Relaxed structures: Pm-3m LaB6(111) on R-3m Sb2Te3(0001)

4 cells of LaB6(111) on 7 of Sb2Te3(0001), with [01-1] along [41-50]; the film is strained by −3.4% and −3.4% in the plane and +3.0% along its normal. The learned potential PET-MAD placed the film on the substrate, for up to three pairs of terminations. DFT then relaxed up to 6 Å on each side of the interface, with the rest of the substrate held and the rest of the film rigid, and the same atoms of each slab alone.

The interface (120 B, 20 La, 42 Sb and 63 Te atoms), relaxed in r2SCAN+rVV10:
245
Lattice="-2.141 11.1251 0 -8.5641 -7.4168 0 0 0 56" pbc="T T F"
Te -6.418 -3.708 7.315
Te -8.559 0 7.315
Te -4.277 0 7.315
Te -10.7 3.709 7.315
Te -6.418 3.709 7.315
Te -2.136 3.709 7.315
Te -4.277 7.417 7.315
Sb -8.56 -2.469 9.006
Sb -4.278 -2.469 9.006
Sb -6.419 1.239 9.006
Sb -2.137 1.239 9.006
Sb -8.56 4.948 9.006
Sb -4.278 4.948 9.006
Sb -2.137 8.656 9.006
Te -8.562 -4.942 10.979
Te -6.421 -1.234 10.979
Te -2.139 -1.234 10.979
Te -8.562 2.474 10.979
Te -4.28 2.474 10.979
Te -6.421 6.183 10.979
Te -2.139 6.183 10.979
Sb -6.423 -3.708 12.946
Sb -8.564 0 12.946
Sb -4.282 0 12.946
Sb 0 0 12.946
Sb -6.423 3.708 12.946
Sb -2.141 3.708 12.946
Sb -4.282 7.417 12.946
Te -8.564 -2.472 14.647
Te -4.282 -2.472 14.647
Te -6.423 1.236 14.647
Te -2.141 1.236 14.647
Te -8.564 4.944 14.647
Te -4.282 4.944 14.647
Te -2.141 8.653 14.647
Te -8.564 -4.945 17.676
Te -6.423 -1.236 17.676
Te -2.141 -1.236 17.676
Te -8.564 2.472 17.676
Te -4.282 2.472 17.676
Te -6.423 6.181 17.676
Te -2.141 6.181 17.676
Sb -6.423 -3.708 19.377
Sb -8.564 0 19.377
Sb -4.282 0 19.377
Sb 0 0 19.377
Sb -6.423 3.708 19.377
Sb -2.141 3.708 19.377
Sb -4.282 7.417 19.377
Te -8.564 -2.472 21.351
Te -4.282 -2.472 21.351
Te -6.423 1.236 21.351
Te -2.141 1.236 21.351
Te -8.564 4.944 21.351
Te -4.282 4.944 21.351
Te -2.141 8.653 21.351
Sb -8.564 -4.945 23.325
Sb -6.423 -1.236 23.325
Sb -2.141 -1.236 23.325
Sb -8.564 2.472 23.325
Sb -4.282 2.472 23.325
Sb -6.423 6.181 23.325
Sb -2.141 6.181 23.325
Te -6.423 -3.708 25.026
Te -8.564 0 25.026
Te -4.282 0 25.026
Te 0 0 25.026
Te -6.423 3.708 25.026
Te -2.141 3.708 25.026
Te -4.282 7.417 25.026
Te -8.564 -2.472 28.055
Te -4.282 -2.472 28.055
Te -6.423 1.236 28.055
Te -2.141 1.236 28.055
Te -8.564 4.944 28.055
Te -4.282 4.944 28.055
Te -2.141 8.653 28.055
Sb -8.564 -4.945 29.756
Sb -6.423 -1.236 29.756
Sb -2.141 -1.236 29.756
Sb -8.564 2.472 29.756
Sb -4.282 2.472 29.756
Sb -6.423 6.181 29.756
Sb -2.141 6.181 29.756
Te -8.56 -0.016 31.737
Te -4.26 0.011 31.729
Te -6.442 3.717 31.736
Te -4.279 7.418 31.656
Te -6.395 -3.745 31.781
Te -0.048 -0.005 31.778
Te -2.119 3.754 31.782
Sb -4.316 -2.463 33.63
Sb -4.269 4.916 33.627
Sb -2.118 8.686 33.627
Sb -6.422 1.241 33.672
Sb -8.555 -2.484 33.801
Sb -2.136 1.254 33.799
Sb -8.581 4.951 33.794
Te -2.097 -1.204 35.402
Te -2.131 6.127 35.403
Te -6.471 6.2 35.401
Te -8.563 -4.943 35.521
Te -6.298 -1.208 35.462
Te -8.592 2.351 35.455
Te -4.362 2.564 35.457
B -6.582 -1.692 38.133
B -3.815 2.553 38.135
B -8.875 2.827 38.138
B -7.812 -2.748 38.206
B -8.121 -1.184 38.224
B -3.486 0.966 38.226
B -2.286 2.015 38.204
B -7.665 3.905 38.223
B -9.173 4.42 38.204
B -4.591 6.538 38.205
B -3.373 7.579 38.201
B -4.884 8.113 38.202
La -5.352 -4.345 38.603
La -1.083 -0.62 38.603
La -6.426 1.229 38.59
La -2.133 4.945 38.602
B -7.922 -5.705 39.106
B -8.234 -4.016 39.11
B -3.638 -1.989 39.075
B -5.261 -1.431 39.06
B -3.961 -0.303 39.092
B -8.984 -0.138 39.088
B -9.308 1.553 39.065
B -0.975 2.283 39.106
B -4.703 3.565 39.061
B -6.327 4.127 39.088
B -5.031 5.253 39.08
B -2.04 7.84 39.075
B -4.624 -2.195 40.522
B -3.313 -1.061 40.538
B -4.952 -0.492 40.526
B -8.65 0.812 40.527
B -5.671 3.364 40.528
B -4.359 4.498 40.521
B -5.999 5.067 40.539
B -1.398 7.095 40.539
B -1.727 8.797 40.521
B -7.584 -4.764 40.556
B -0.328 1.521 40.558
B -0.656 3.22 40.556
La -7.503 -1.867 41.073
La -3.205 1.841 41.074
La -8.564 3.71 41.074
La -4.284 7.408 41.066
B -6.335 -4.528 41.594
B -5.026 -3.39 41.583
B -2.063 -0.817 41.588
B -0.748 0.321 41.595
B -5.774 0.467 41.583
B -7.41 1.044 41.583
B -6.091 2.174 41.584
B -1.486 4.183 41.594
B -3.123 4.748 41.582
B -1.812 5.891 41.589
B -6.835 6.027 41.588
B -2.56 9.743 41.582
B -6.002 -3.575 43.022
B -1.726 0.129 43.024
B -6.756 0.286 43.018
B -5.44 1.414 43.017
B -7.075 1.989 43.017
B -2.474 3.997 43.023
B -1.161 5.128 43.023
B -2.798 5.697 43.019
B -7.82 5.848 43.024
B -6.509 6.98 43.019
B -3.542 9.553 43.02
B -2.231 10.683 43.022
La -8.565 -4.95 43.554
La -4.283 -1.242 43.554
La -9.636 0.612 43.554
La -5.354 4.321 43.554
B -6.834 -2.61 44.063
B -8.473 -2.056 44.064
B -7.174 -0.914 44.064
B -2.552 1.098 44.063
B -4.191 1.652 44.064
B -2.892 2.794 44.064
B -7.905 2.952 44.063
B -9.544 3.506 44.064
B -8.245 4.648 44.064
B -3.623 6.661 44.063
B -5.262 7.215 44.064
B -3.963 8.357 44.064
B -7.821 -2.802 45.506
B -6.518 -1.67 45.506
B -8.15 -1.108 45.504
B -3.539 0.906 45.506
B -2.236 2.038 45.506
B -3.868 2.6 45.504
B -8.892 2.76 45.506
B -7.588 3.892 45.506
B -9.221 4.454 45.504
B -4.61 6.468 45.506
B -3.306 7.601 45.506
B -4.939 8.163 45.504
La -5.351 -4.331 46.019
La -1.069 -0.622 46.019
La -6.422 1.232 46.019
La -2.14 4.941 46.019
B -7.921 -5.696 46.528
B -8.243 -4.018 46.53
B -3.639 -1.988 46.528
B -5.255 -1.427 46.532
B -3.961 -0.31 46.53
B -8.992 -0.134 46.528
B -9.313 1.544 46.53
B -0.973 2.281 46.532
B -4.71 3.575 46.528
B -6.325 4.136 46.532
B -5.031 5.253 46.53
B -2.043 7.844 46.532
B -7.609 -4.765 48.003
B -4.603 -2.163 48.005
B -3.327 -1.057 48.003
B -4.921 -0.507 48.009
B -8.68 0.797 48.003
B -0.321 1.546 48.005
B -0.639 3.201 48.009
B -5.673 3.4 48.005
B -4.398 4.506 48.003
B -5.991 5.055 48.009
B -1.391 7.108 48.005
B -1.709 8.764 48.009
La -7.497 -1.863 48.392
La -3.215 1.846 48.392
La -8.567 3.7 48.392
La -4.285 7.408 48.392
B -6.256 -4.506 48.825
B -5.05 -3.464 48.833
B -1.974 -0.798 48.825
B -0.768 0.244 48.833
B -5.822 0.536 48.831
B -7.327 1.057 48.825
B -6.12 2.099 48.833
B -1.54 4.244 48.831
B -3.045 4.765 48.825
B -1.838 5.807 48.833
B -6.893 6.098 48.831
B -2.611 9.807 48.831

The strained slab of Pm-3m LaB6(111) alone (120 B and 20 La atoms), relaxed in r2SCAN+rVV10:
140
Lattice="-2.141 11.1251 0 -8.5641 -7.4168 0 0 0 24" pbc="T T F"
B -7.798 -2.739 6.656
B -6.588 -1.692 6.651
B -8.099 -1.168 6.651
B -3.515 0.97 6.656
B -2.306 2.016 6.651
B -3.817 2.54 6.651
B -8.868 2.824 6.656
B -7.659 3.87 6.651
B -9.169 4.394 6.651
B -4.586 6.532 6.656
B -3.377 7.579 6.651
B -4.887 8.103 6.651
La -5.354 -4.34 7.146
La -1.072 -0.631 7.146
La -6.424 1.223 7.146
La -2.142 4.931 7.146
B -7.917 -5.707 7.535
B -8.241 -4.019 7.541
B -3.635 -1.998 7.535
B -5.256 -1.438 7.534
B -3.958 -0.311 7.541
B -8.988 -0.144 7.535
B -9.311 1.544 7.541
B -0.974 2.271 7.534
B -4.706 3.564 7.535
B -6.327 4.125 7.534
B -5.029 5.252 7.541
B -2.045 7.833 7.534
B -7.582 -4.769 8.991
B -4.611 -2.197 8.991
B -3.3 -1.061 8.991
B -4.941 -0.495 8.99
B -8.653 0.793 8.991
B -0.329 1.512 8.991
B -0.659 3.214 8.99
B -5.681 3.366 8.991
B -4.371 4.502 8.991
B -6.011 5.068 8.99
B -1.399 7.074 8.991
B -1.73 8.776 8.99
La -7.496 -1.869 9.54
La -3.213 1.84 9.54
La -8.566 3.694 9.54
La -4.284 7.402 9.54
B -6.342 -4.53 10.046
B -5.024 -3.39 10.046
B -2.06 -0.822 10.046
B -0.741 0.318 10.046
B -5.768 0.461 10.046
B -7.412 1.033 10.046
B -6.094 2.172 10.046
B -1.486 4.169 10.046
B -3.13 4.741 10.046
B -1.812 5.881 10.046
B -6.839 6.023 10.046
B -2.557 9.732 10.046
B -6.007 -3.58 11.477
B -1.725 0.128 11.477
B -6.754 0.28 11.478
B -5.44 1.41 11.477
B -7.077 1.983 11.477
B -2.472 3.988 11.478
B -1.158 5.119 11.477
B -2.795 5.691 11.477
B -7.825 5.842 11.478
B -6.511 6.973 11.477
B -3.543 9.551 11.478
B -2.229 10.681 11.477
La -8.565 -4.955 12.01
La -4.283 -1.247 12.01
La -9.636 0.607 12.01
La -5.354 4.316 12.01
B -6.834 -2.615 12.52
B -8.474 -2.062 12.52
B -7.174 -0.92 12.52
B -2.552 1.093 12.52
B -4.191 1.647 12.52
B -2.892 2.789 12.52
B -7.905 2.947 12.52
B -9.544 3.501 12.52
B -8.245 4.643 12.52
B -3.623 6.656 12.52
B -5.262 7.209 12.52
B -3.963 8.351 12.52
B -7.821 -2.808 13.962
B -6.518 -1.675 13.963
B -8.15 -1.114 13.961
B -3.539 0.901 13.962
B -2.236 2.033 13.963
B -3.868 2.595 13.961
B -8.892 2.755 13.962
B -7.589 3.887 13.963
B -9.221 4.449 13.961
B -4.61 6.463 13.962
B -3.306 7.596 13.963
B -4.939 8.157 13.961
La -5.351 -4.336 14.476
La -1.069 -0.627 14.476
La -6.422 1.227 14.476
La -2.14 4.935 14.476
B -7.921 -5.701 14.984
B -8.243 -4.024 14.987
B -3.639 -1.993 14.984
B -5.255 -1.432 14.988
B -3.961 -0.315 14.987
B -8.992 -0.139 14.984
B -9.314 1.539 14.987
B -0.973 2.276 14.988
B -4.71 3.569 14.984
B -6.325 4.13 14.988
B -5.031 5.247 14.987
B -2.043 7.839 14.988
B -7.609 -4.77 16.459
B -4.603 -2.168 16.462
B -3.327 -1.062 16.459
B -4.921 -0.513 16.465
B -8.68 0.792 16.459
B -0.321 1.54 16.462
B -0.639 3.196 16.465
B -5.673 3.395 16.462
B -4.398 4.5 16.459
B -5.991 5.05 16.465
B -1.391 7.103 16.462
B -1.709 8.758 16.465
La -7.497 -1.868 16.848
La -3.215 1.84 16.848
La -8.567 3.694 16.848
La -4.285 7.403 16.848
B -6.256 -4.511 17.281
B -5.05 -3.469 17.289
B -1.974 -0.803 17.281
B -0.768 0.239 17.289
B -5.822 0.53 17.288
B -7.327 1.051 17.281
B -6.12 2.093 17.289
B -1.54 4.239 17.288
B -3.045 4.76 17.281
B -1.838 5.802 17.289
B -6.893 6.093 17.288
B -2.611 9.801 17.288
